Relaxed structures from a DFT study of gaseous MoO2Br; name: bromodioxomolybdenum

They can include metastable forms and fragments. An ion may have rearranged or come apart. Learned potentials proposed many of the starting structures.

The cation of MoO2Br (1 Br, 1 Mo and 2 O atoms, charge +1, singlet), relaxed in ωB97X-D3(BJ):
4
pbc="F F F"
Mo 0.501 0.084 0.119
O 0.608 -1.03 -1.074
O 0.083 1.477 -0.631
Br -1.192 -0.532 1.585

The anion of MoO2Br (1 Br, 1 Mo and 2 O atoms, charge -1, triplet), relaxed in ωB97X-D3(BJ):
4
pbc="F F F"
Mo 0.109 0.093 -0.176
O 0.865 -0.962 -1.305
O 0.134 1.808 -0.312
Br -1.108 -0.939 1.792
